Relaxed structures from a DFT study of the intrinsic stacking fault on (111) in a random fcc Ag0.917Mg0.083 alloy

They can include metastable forms and reference structures, such as a clean host or a free molecule. Learned potentials proposed many of the starting structures, and made any amorphous part.

The alloy (Ag66Mg6), relaxed in r2SCAN:
72
Lattice="8.719 -5.0339 0 0 10.0678 0 1.4532 0.839 14.2017" pbc="T T T"
Ag 5.806 -1.677 1.209
Ag 8.706 -1.678 1.205
Ag 1.452 0.845 1.219
Ag 4.365 0.846 1.218
Ag 7.266 0.839 1.207
Mg 2.904 3.357 1.201
Ag 5.819 3.353 1.201
Ag 8.729 3.352 1.218
Ag 1.453 5.872 1.196
Ag 4.359 5.868 1.198
Ag 7.258 5.869 1.218
Ag 2.913 8.394 1.205
Ag 2.908 6.73 3.547
Ag 8.709 -3.346 3.575
Ag 4.357 -0.825 3.578
Ag 7.253 -0.835 3.575
Ag 2.905 1.696 3.576
Ag 5.818 1.686 3.576
Ag 8.724 1.682 3.577
Ag 1.445 4.2 3.555
Ag 4.369 4.197 3.557
Ag 7.272 4.201 3.577
Mg 5.803 6.712 3.585
Ag 1.457 9.245 3.575
Mg 2.914 5.106 5.848
Ag 7.266 -2.504 5.94
Ag 2.903 0.025 5.948
Ag 5.813 0.017 5.943
Ag 8.725 0.012 5.937
Ag 4.353 2.543 5.944
Ag 7.265 2.525 5.941
Ag 1.465 2.551 5.944
Ag 5.812 5.044 5.941
Ag 8.716 5.055 5.941
Ag 1.452 7.579 5.932
Ag 4.359 7.578 5.934
Ag 5.816 -1.678 8.301
Ag 8.728 -1.678 8.304
Ag 1.461 0.846 8.32
Ag 4.35 0.844 8.32
Ag 7.267 0.838 8.302
Mg 2.91 3.356 8.309
Ag 5.807 3.353 8.306
Ag 8.715 3.355 8.297
Ag 1.463 5.869 8.278
Ag 4.353 5.869 8.285
Ag 7.267 5.873 8.306
Ag 2.903 8.392 8.309
Ag 8.726 -3.375 10.672
Ag 4.369 -0.862 10.677
Ag 7.269 -0.852 10.669
Ag 5.806 1.663 10.673
Ag 8.717 1.66 10.669
Ag 1.459 4.17 10.668
Ag 4.346 4.168 10.665
Ag 7.265 4.176 10.669
Ag 2.905 6.691 10.661
Ag 5.815 6.692 10.665
Ag 1.447 9.204 10.673
Mg 2.907 1.603 10.755
Ag 5.821 -1.686 13.04
Ag 8.712 -1.69 13.04
Mg 7.27 0.835 13.034
Ag 5.811 3.346 13.041
Ag 8.721 3.341 13.044
Ag 2.899 3.35 13.049
Ag 1.451 5.869 13.04
Ag 4.357 5.868 13.033
Ag 7.262 5.859 13.037
Ag 2.91 8.388 13.036
Ag 1.445 0.823 13.059
Ag 4.372 0.833 13.064

The alloy (Ag66Mg6), relaxed in r2SCAN:
72
Lattice="8.7191 -5.034 0 0 10.0679 0 -1.4532 0.839 14.2023" pbc="T T T"
Ag 4.36 -0.832 1.222
Ag 7.263 -0.84 1.225
Ag -0.012 1.671 1.221
Ag 2.896 1.674 1.231
Ag 5.822 1.678 1.214
Ag 1.446 4.195 1.217
Ag 4.351 4.211 1.233
Mg 7.254 4.201 1.226
Ag -0.005 6.718 1.225
Ag 2.897 6.728 1.223
Ag 5.801 6.717 1.228
Ag 1.444 9.231 1.229
Ag 4.357 -2.51 3.593
Mg 7.265 -2.53 3.585
Ag 2.908 0 3.597
Ag 5.826 -0.013 3.593
Ag 1.45 2.513 3.586
Ag 4.375 2.512 3.571
Ag 7.275 2.511 3.59
Ag 0.008 5.021 3.593
Ag 2.901 5.042 3.587
Ag 5.812 5.036 3.596
Ag 1.452 7.552 3.597
Ag -0.006 10.065 3.59
Ag 4.371 0.83 5.944
Mg 2.954 3.332 5.888
Ag 5.831 3.348 5.948
Ag 7.272 -4.197 5.96
Ag 2.907 -1.679 5.96
Ag 5.823 -1.686 5.957
Ag 1.455 0.838 5.953
Ag 7.284 0.822 5.952
Ag 0.028 3.35 5.976
Ag 1.473 5.85 5.975
Ag 4.364 5.877 5.952
Ag 0.008 8.383 5.96
Ag 5.816 -3.352 8.324
Ag 4.355 -0.831 8.321
Ag 7.269 -0.841 8.328
Ag 0.002 1.677 8.33
Ag 2.893 1.693 8.296
Ag 5.817 1.676 8.3
Ag 4.343 4.203 8.295
Ag 7.261 4.194 8.325
Ag 0.003 6.709 8.322
Ag 2.909 6.712 8.329
Ag 1.451 9.227 8.319
Mg 1.433 4.211 8.403
Mg 4.384 2.502 10.611
Ag 4.362 -2.513 10.683
Ag 7.272 -2.519 10.688
Ag 2.903 0.001 10.682
Ag 5.814 -0.001 10.68
Ag 1.475 2.51 10.716
Ag 7.268 2.514 10.679
Ag 0 5.036 10.707
Ag 2.923 5.02 10.714
Ag 5.812 5.033 10.684
Ag 1.457 7.547 10.686
Ag 0.001 10.063 10.684
Ag 2.899 -1.672 13.049
Ag 4.345 0.857 13.03
Ag 5.791 3.355 13.036
Ag 5.802 -1.677 13.054
Ag 1.449 0.843 13.064
Ag 7.248 0.847 13.057
Ag -0.012 3.359 13.059
Mg 2.869 3.384 13.128
Ag 1.442 5.89 13.063
Ag 4.356 5.878 13.064
Ag 7.261 5.871 13.056
Ag -0.013 8.398 13.054

The alloy (Ag66Mg6), relaxed in r2SCAN:
72
Lattice="8.7191 -5.034 0 0 10.0679 0 0 -1.678 14.2093" pbc="T T T"
Ag 7.282 -4.206 1.227
Ag 2.896 -1.691 1.208
Ag 5.806 -1.689 1.201
Ag 8.711 -1.681 1.222
Ag 1.44 0.827 1.225
Ag 4.355 0.833 1.218
Ag 7.251 0.839 1.199
Mg 8.718 3.316 1.151
Ag 2.895 3.362 1.232
Ag 5.822 3.361 1.221
Ag 1.449 5.868 1.21
Ag 4.36 5.867 1.215
Ag 4.359 -2.511 3.584
Ag 7.27 -2.512 3.588
Mg 0.001 0.04 3.648
Ag 2.897 -0.005 3.578
Ag 5.824 -0.006 3.566
Ag 1.468 2.517 3.6
Ag 4.364 2.523 3.58
Ag 7.279 2.529 3.574
Ag 0.009 5.037 3.577
Ag 2.913 5.045 3.597
Ag 5.823 5.047 3.591
Ag 1.437 7.561 3.572
Ag 2.903 -1.678 5.946
Ag 5.819 -1.681 5.946
Mg 4.406 0.82 5.881
Ag 7.282 0.833 5.94
Ag 0.018 3.348 5.948
Ag 5.823 3.364 5.946
Ag 7.274 -4.188 5.971
Ag 1.488 0.843 5.991
Ag 2.931 3.341 5.977
Ag 1.459 5.868 5.956
Ag 4.361 5.88 5.96
Ag 0.005 8.391 5.958
Ag 5.806 -3.345 8.327
Ag 1.454 -0.838 8.331
Ag 4.34 -0.823 8.291
Ag 7.266 -0.84 8.298
Ag 0.002 1.683 8.332
Ag 5.797 1.687 8.29
Ag 8.712 1.677 8.318
Ag 1.454 4.194 8.322
Ag 4.367 4.197 8.326
Ag 7.269 4.203 8.323
Ag 2.901 6.711 8.319
Mg 2.889 1.697 8.406
Mg 5.83 -0.019 10.602
Ag 4.352 -2.519 10.682
Ag 7.265 -2.516 10.686
Ag 0.007 0.001 10.69
Ag 2.922 -0.009 10.718
Ag 8.717 -0.005 10.676
Ag 1.453 2.518 10.71
Ag 4.379 2.501 10.717
Ag 7.265 2.516 10.677
Ag 2.913 5.023 10.681
Ag 5.818 5.035 10.689
Ag 1.45 7.543 10.685
Ag 5.788 -1.663 13.031
Ag 7.231 0.835 13.017
Ag 8.714 3.355 13.05
Ag 1.445 5.866 13.037
Ag 4.358 5.866 13.048
Ag 7.26 -4.19 13.052
Ag 2.896 -1.686 13.062
Ag 8.701 -1.67 13.06
Ag 1.437 0.845 13.068
Mg 4.313 0.858 13.127
Ag 2.9 3.359 13.062
Ag 5.816 3.356 13.062

The alloy (Ag66Mg6), relaxed in r2SCAN:
72
Lattice="8.7191 -5.034 0 0 10.0679 0 1.4532 0.839 14.2019" pbc="T T T"
Ag 5.812 -1.679 1.208
Ag 8.71 -1.67 1.215
Ag 1.452 0.839 1.214
Ag 4.357 0.831 1.218
Ag 7.258 0.85 1.2
Ag 2.888 3.361 1.233
Ag 5.81 3.36 1.221
Mg 8.723 3.365 1.21
Ag 1.441 5.882 1.216
Ag 4.355 5.87 1.209
Ag 7.272 5.881 1.21
Ag 2.909 8.382 1.209
Mg 8.728 -3.36 3.578
Ag 4.367 -0.852 3.582
Ag 7.269 -0.851 3.574
Ag 2.913 1.678 3.587
Ag 5.818 1.667 3.571
Ag 8.718 1.678 3.577
Ag 1.444 4.193 3.592
Ag 4.356 4.196 3.587
Ag 7.278 4.204 3.567
Ag 2.906 6.709 3.581
Ag 5.813 6.703 3.579
Ag 1.47 9.232 3.576
Ag 4.368 0.83 5.944
Ag 7.277 0.828 5.944
Mg 5.856 3.329 5.885
Ag 8.736 3.359 5.939
Ag 1.471 5.868 5.949
Ag 7.274 5.875 5.944
Ag 5.822 -1.686 5.951
Ag 8.726 -1.68 5.953
Ag 1.461 0.839 5.952
Ag 2.93 3.353 5.971
Ag 4.375 5.848 5.971
Ag 2.921 8.38 5.956
Ag 8.721 -3.35 8.32
Ag 4.357 -0.844 8.32
Ag 7.26 -0.834 8.324
Ag 2.911 1.678 8.324
Ag 5.796 1.691 8.29
Ag 8.719 1.677 8.296
Ag 1.453 4.2 8.325
Ag 7.247 4.201 8.292
Ag 2.906 6.712 8.327
Ag 5.815 6.711 8.325
Ag 1.45 9.23 8.318
Mg 4.334 4.212 8.391
Mg 7.286 2.498 10.602
Ag 7.27 -2.515 10.687
Ag 2.904 -0.005 10.682
Ag 5.809 -0.002 10.679
Ag 8.719 0.002 10.681
Ag 1.459 2.519 10.68
Ag 4.377 2.51 10.71
Ag 2.906 5.036 10.706
Ag 5.827 5.02 10.709
Ag 8.718 5.034 10.674
Ag 4.365 7.543 10.684
Ag 1.45 7.552 10.678
Ag 5.812 -1.678 13.047
Ag 8.712 -1.666 13.045
Ag 1.449 0.841 13.045
Ag 7.244 0.862 13.029
Ag 8.689 3.362 13.028
Ag 2.896 8.394 13.048
Ag 4.353 0.835 13.053
Ag 2.888 3.363 13.059
Mg 5.764 3.379 13.119
Ag 1.436 5.89 13.051
Ag 4.349 5.882 13.062
Ag 7.265 5.874 13.055

The alloy (Ag66Mg6), relaxed in r2SCAN:
72
Lattice="8.7191 -5.034 0 0 10.0679 0 -1.4532 0.839 14.1952" pbc="T T T"
Ag 7.266 -4.192 1.213
Ag 5.809 -1.676 1.207
Ag 1.452 0.842 1.208
Ag 4.359 0.838 1.223
Ag 7.259 0.852 1.209
Ag -0.009 3.363 1.213
Ag 2.89 3.362 1.233
Ag 5.809 3.361 1.226
Ag 1.44 5.884 1.214
Ag 4.353 5.872 1.211
Mg -0.003 8.406 1.215
Ag 2.905 8.389 1.214
Ag 5.811 -3.351 3.57
Ag 4.362 -0.84 3.58
Ag 7.269 -0.844 3.568
Mg -0.002 1.668 3.57
Ag 2.91 1.676 3.584
Ag 5.815 1.681 3.588
Ag 1.446 4.192 3.588
Ag 4.358 4.198 3.586
Ag 7.267 4.198 3.583
Ag 0.002 6.712 3.571
Ag 2.904 6.717 3.573
Ag 1.45 9.23 3.572
Ag 4.364 -2.516 5.944
Ag 7.273 -2.518 5.94
Ag 2.909 -0.006 5.942
Ag 5.816 -0.001 5.935
Ag 1.456 2.511 5.942
Ag 7.274 2.513 5.941
Ag 2.911 5.037 5.943
Ag 5.82 5.042 5.941
Ag 1.457 7.544 5.946
Ag 0.008 10.061 5.945
Mg 4.361 2.52 5.956
Ag 0.001 5.027 5.956
Ag 5.815 -3.347 8.318
Ag 4.365 -0.832 8.312
Ag 7.28 -0.843 8.317
Ag -0.001 1.671 8.316
Ag 2.897 1.67 8.303
Ag 5.831 1.667 8.295
Mg 1.471 4.185 8.322
Ag 4.36 4.206 8.3
Ag 7.259 4.189 8.311
Ag 0.014 6.701 8.318
Ag 2.914 6.715 8.317
Ag 1.45 9.221 8.32
Mg 4.389 2.496 10.597
Ag 4.365 -2.518 10.686
Ag 7.274 -2.518 10.677
Ag 2.909 -0.006 10.68
Ag 5.819 -0.004 10.685
Ag 1.471 2.511 10.696
Ag 7.273 2.515 10.679
Ag 0.011 5.028 10.682
Ag 2.919 5.016 10.696
Ag 5.815 5.032 10.678
Ag 1.463 7.54 10.683
Ag 0.001 10.061 10.681
Ag 5.806 -1.673 13.042
Ag 1.451 0.838 13.047
Ag 4.341 0.863 13.03
Ag 7.252 0.853 13.042
Ag -0.016 3.364 13.047
Ag 5.785 3.36 13.029
Ag 4.356 5.87 13.049
Ag 7.261 5.874 13.04
Ag -0.008 8.397 13.047
Ag 2.906 8.389 13.044
Mg 2.86 3.379 13.106
Ag 1.442 5.879 13.054

The alloy (Ag66Mg6), relaxed in r2SCAN:
72
Lattice="8.7191 -5.034 0 0 10.0679 0 0 -1.678 14.2031" pbc="T T T"
Ag 7.266 -4.192 1.208
Ag 2.904 -1.681 1.211
Ag 5.813 -1.676 1.208
Ag 8.713 -1.671 1.213
Ag 1.451 0.837 1.203
Ag 4.358 0.835 1.21
Ag 7.262 0.851 1.195
Ag 2.892 3.36 1.22
Ag 5.809 3.36 1.214
Mg 8.713 3.368 1.217
Ag 1.442 5.881 1.213
Ag 4.356 5.874 1.205
Ag 5.815 -3.353 3.572
Ag 1.453 -0.842 3.575
Ag 4.363 -0.84 3.577
Ag 7.277 -0.847 3.57
Mg 0.006 1.666 3.566
Ag 2.91 1.674 3.569
Ag 5.827 1.674 3.563
Ag 1.457 4.183 3.587
Ag 4.361 4.199 3.573
Ag 7.268 4.197 3.58
Ag 0.006 6.705 3.57
Ag 2.906 6.71 3.575
Ag 4.359 -2.521 5.933
Ag 7.281 -2.528 5.927
Ag 0.008 -0.001 5.941
Ag 2.912 0.004 5.939
Ag 5.825 -0.01 5.929
Mg 4.408 2.498 5.882
Ag 7.287 2.512 5.932
Ag 0.016 5.02 5.941
Ag 5.817 5.033 5.943
Ag 1.461 7.546 5.939
Ag 1.482 2.514 5.961
Ag 2.924 5.013 5.956
Ag 7.264 -4.202 8.306
Ag 2.912 -1.669 8.306
Ag 5.809 -1.687 8.29
Ag 8.706 -1.679 8.317
Ag 1.451 0.849 8.316
Ag 7.268 0.844 8.287
Ag 4.347 0.86 8.289
Ag 5.795 3.349 8.296
Ag 1.458 5.886 8.306
Ag 4.356 5.868 8.312
Ag 0.003 8.395 8.309
Mg 2.868 3.383 8.384
Mg 5.851 -0.027 10.601
Ag 8.716 -5.039 10.677
Ag 4.363 -2.512 10.674
Ag 7.261 -2.53 10.68
Ag 2.924 0.007 10.69
Ag 1.452 2.512 10.698
Ag 4.372 2.496 10.696
Ag 7.268 2.507 10.67
Ag 0.013 5.035 10.669
Ag 2.91 5.043 10.696
Ag 5.807 5.025 10.679
Ag 1.455 7.558 10.68
Ag 7.258 -4.19 13.046
Ag 2.902 -1.677 13.043
Ag 5.795 -1.657 13.03
Ag 8.703 -1.664 13.045
Ag 7.237 0.842 13.025
Ag 5.807 3.352 13.047
Ag 8.711 3.357 13.045
Ag 1.432 0.844 13.054
Mg 4.311 0.858 13.104
Ag 2.894 3.366 13.057
Ag 1.438 5.884 13.059
Ag 4.36 5.877 13.053

The alloy (Ag66Mg6), relaxed in r2SCAN:
72
Lattice="8.7191 -5.034 0 0 10.0679 0 1.4532 0.839 14.203" pbc="T T T"
Ag 5.815 -1.673 1.208
Ag 8.721 -1.67 1.211
Ag 1.456 0.84 1.202
Ag 4.365 0.84 1.201
Ag 7.271 0.848 1.196
Ag 2.903 3.368 1.215
Ag 5.819 3.37 1.217
Mg 8.721 3.368 1.209
Ag 1.449 5.886 1.216
Ag 4.36 5.882 1.203
Ag 7.271 5.881 1.214
Ag 2.909 8.392 1.207
Mg 8.724 -3.366 3.572
Ag 4.365 -0.838 3.574
Ag 7.279 -0.846 3.567
Ag 2.911 1.675 3.56
Ag 5.828 1.673 3.555
Ag 8.727 1.673 3.573
Ag 1.46 4.185 3.582
Ag 4.363 4.201 3.569
Ag 7.273 4.198 3.581
Ag 2.91 6.712 3.576
Ag 5.815 6.717 3.574
Ag 1.454 9.225 3.569
Ag 7.275 -2.525 5.935
Ag 2.906 -0.002 5.93
Ag 5.822 -0.013 5.924
Ag 8.734 -0.018 5.937
Mg 4.406 2.492 5.874
Ag 7.28 2.508 5.934
Ag 5.816 5.034 5.938
Ag 8.723 5.03 5.945
Ag 1.457 7.539 5.94
Ag 4.359 7.547 5.94
Ag 1.482 2.511 5.955
Ag 2.926 5.01 5.956
Ag 5.803 -1.677 8.303
Ag 8.714 -1.685 8.304
Ag 1.448 0.835 8.309
Ag 4.339 0.845 8.276
Ag 7.258 0.831 8.283
Ag 5.788 3.357 8.287
Ag 8.706 3.351 8.308
Ag 1.444 5.871 8.304
Ag 4.355 5.871 8.309
Ag 7.262 5.873 8.307
Ag 2.894 8.383 8.295
Mg 2.876 3.374 8.382
Mg 5.8 1.635 10.601
Ag 8.719 -3.359 10.673
Ag 4.345 -0.855 10.662
Ag 7.26 -0.847 10.664
Ag 2.908 1.668 10.677
Ag 8.699 1.673 10.669
Ag 1.439 4.2 10.685
Ag 4.374 4.187 10.703
Ag 7.248 4.18 10.682
Ag 2.899 6.701 10.668
Ag 5.811 6.707 10.676
Ag 1.446 9.221 10.67
Ag 5.813 -1.663 13.037
Ag 8.718 -1.664 13.049
Ag 1.451 0.845 13.047
Ag 4.373 0.855 13.025
Ag 7.25 0.857 13.024
Ag 2.909 3.367 13.046
Ag 8.711 3.364 13.043
Ag 1.452 5.888 13.043
Ag 7.269 5.887 13.042
Ag 2.902 8.401 13.046
Mg 5.813 3.402 13.106
Ag 4.354 5.893 13.054
